Cubic Ba6In2ON from first principles

Ba6In2ON was derived from Ba3InO (Pm-3m; itself a constructed crystal) by replacing 50% of the O by N in an ordered pattern.

Structure relaxed by r2SCAN in our DFT code. Relaxed separately: the hybrid HSE06 (our DFT code), PBEsol (our DFT code) and the machine-learned potential MACE-MPA-0.

Computing times, on virtual CPUs of a shared AMD EPYC server
Method | k-points | One run
r2SCAN (our DFT code) | 6×6×6 | 39 s on 1 CPU
r2SCAN (VASP) | 6×6×6 | not given
PBEsol (our DFT code) | 6×6×6 | 19 s on 1 CPU
TM (VASP) | 6×6×6 | not given
SCAN (VASP) | 6×6×6 | not given
HSE06 (our DFT code) | 6×6×6 | 34 s on 12 CPUs
MACE-MPA-0 | n/a | under 1 s on 1 CPU
One run is the wall time to compute the 10-atom cell from scratch, at fixed geometry with those k-points, plus any analysis of its bands, orbitals and charges, which differs between methods.

HSE06 tends to make a metal's bands too wide and its moments too large, so a GGA is often nearer to measurement. The density of states is a broadened average over interpolated bands, and can be 20% or more from the value at the Fermi level itself.

data_Ba6In2ON
_symmetry_space_group_name_H-M 'Fm-3m'
_symmetry_Int_Tables_number 225
_cell_length_a 11.085
_cell_length_b 11.085
_cell_length_c 11.085
_cell_angle_alpha 90
_cell_angle_beta 90
_cell_angle_gamma 90
loop_
_atom_site_label
_atom_site_fract_x
_atom_site_fract_y
_atom_site_fract_z
N1 0 0 0
O1 0 0 0.5
In1 0.25 0.25 0.25
Ba1 0 0 0.248

At 0 K, PBEsol finds it unstable, with imaginary vibration at the zone centre (down to 69i cm⁻¹).

Formation energy (eV/atom): r2SCAN gives −0.972, HSE06 gives −0.827, PBEsol gives −0.871, MACE-MPA-0 gives −0.815
Volume per atom (Å³): r2SCAN gives 34.06, HSE06 gives 34.15, PBEsol gives 32.45, MACE-MPA-0 gives 34.83
Bulk modulus (GPa): HSE06 gives 33, PBEsol gives 36, MACE-MPA-0 gives 31
Density of states within 0.4 eV of E_F (states/eV per atom): r2SCAN gives 0.83, HSE06 gives 0.77, PBEsol gives 0.83
Shear modulus (GPa): HSE06 gives 11, PBEsol gives 17, MACE-MPA-0 gives 11
Debye temperature from elasticity (K): HSE06 gives 151, PBEsol gives 184, MACE-MPA-0 gives 148

It has no band gap in r2SCAN, and the states at the Fermi level are mainly In p. It has none in HSE06 either.